Relaxed structures: P63/mmc PtSb(10-10) on Amm2 BaTiO3(010)

1 cell of PtSb(10-10) on 1 of BaTiO3(010), with [1-210] along [100]; the film is strained by +2.9% and −4.5% in the plane and +1.2% along its normal. The learned potential PET-MAD placed the film on the substrate, for up to three pairs of terminations. DFT then relaxed up to 6 Å on each side of the interface, with the rest of the substrate held and the rest of the film rigid, and the same atoms of each slab alone.

The interface (7 Ba, 21 O, 8 Pt, 8 Sb and 7 Ti atoms), relaxed in r2SCAN+rVV10:
51
Lattice="3.9716 0 0 0 5.6833 0 0 0 48" pbc="T T F"
O 1.984 1.417 6.895
Ba 0.003 0.006 7.955
Ti 1.995 2.628 8.138
O 3.967 3.015 8.053
O 1.982 4.432 9.439
O 1.986 1.513 9.558
O 3.968 0.065 10.888
Ba 0.003 2.854 10.938
Ti 1.992 5.599 10.884
O 1.986 1.513 12.348
O 1.986 4.354 12.302
Ba 0 0.007 13.742
Ti 1.986 2.783 13.742
O 0 2.919 13.742
O 1.986 1.513 15.136
O 1.986 4.354 15.182
O 0 0.078 16.576
Ba 0 2.849 16.576
Ti 1.986 5.625 16.576
O 1.986 1.513 18.016
O 1.986 4.354 17.97
Ba 0 0.007 19.41
Ti 1.986 2.783 19.41
O 0 2.919 19.41
O 1.992 1.522 20.788
O 1.995 4.352 20.886
Ba 3.957 2.874 22.201
O 0.04 0.08 22.265
Ti 1.919 5.629 22.28
O 2.004 1.53 23.586
O 2.009 4.458 23.744
Ti 1.942 2.749 24.923
O 0.032 3 24.977
Ba 3.96 0.059 25.335
O 2.002 1.57 26.307
Sb 2.028 3.38 27.836
Pt 0.04 2.037 29.118
Pt 0.043 4.835 29.06
Sb 2.027 0.57 30.159
Sb 0.044 3.448 31.437
Pt 2.029 2.025 32.609
Pt 2.03 4.896 32.606
Sb 0.044 0.602 33.864
Sb 2.03 3.443 34.995
Pt 0.042 2.028 36.239
Pt 0.044 4.859 36.242
Sb 2.03 0.6 37.453
Sb 0.043 3.441 38.657
Pt 2.027 1.997 39.765
Pt 2.025 4.882 39.764
Sb 0.045 0.601 41.054

The slab of Amm2 BaTiO3(010) alone (7 Ba, 21 O and 7 Ti atoms), relaxed in r2SCAN+rVV10:
35
Lattice="3.9716 0 0 0 5.6833 0 0 0 33.6" pbc="T T F"
O 1.984 1.417 7.12
Ba 0.003 0.006 8.179
O 3.967 3.015 8.277
Ti 1.995 2.628 8.362
O 1.982 4.432 9.663
O 1.986 1.513 9.782
O 3.968 0.065 11.112
Ti 1.992 5.599 11.109
Ba 0.003 2.854 11.162
O 1.986 4.354 12.526
O 1.986 1.513 12.572
Ba 0 0.007 13.966
Ti 1.986 2.783 13.966
O 0 2.919 13.966
O 1.986 1.513 15.36
O 1.986 4.354 15.406
O 0 0.078 16.8
Ba 0 2.849 16.8
Ti 1.986 5.625 16.8
O 1.986 1.513 18.241
O 1.986 4.354 18.194
Ba 0 0.007 19.635
Ti 1.986 2.783 19.635
O 0 2.919 19.635
O 1.99 1.522 21.012
O 1.992 4.349 21.107
Ba 3.964 2.872 22.447
O 0.027 0.082 22.494
Ti 1.936 5.614 22.496
O 1.996 1.535 23.812
O 1.993 4.451 23.952
Ti 1.987 2.648 25.238
O 0.006 3.03 25.313
Ba 3.969 0.033 25.413
O 1.988 1.428 26.471

The strained slab of P63/mmc PtSb(10-10) alone (8 Pt and 8 Sb atoms), relaxed in r2SCAN+rVV10:
16
Lattice="3.9716 0 0 0 5.6833 0 0 0 26.88" pbc="T T F"
Sb 1.993 3.87 6.852
Pt 0.008 2.47 8.104
Pt 0.008 5.269 8.104
Sb 1.993 1.028 9.178
Sb 0.008 3.87 10.446
Pt 1.994 2.433 11.614
Pt 1.994 5.306 11.617
Sb 0.008 1.029 12.876
Sb 1.994 3.87 14.008
Pt 0.006 2.455 15.251
Pt 0.008 5.286 15.254
Sb 1.994 1.028 16.465
Sb 0.007 3.868 17.669
Pt 1.992 2.425 18.777
Pt 1.989 5.31 18.776
Sb 0.009 1.028 20.066
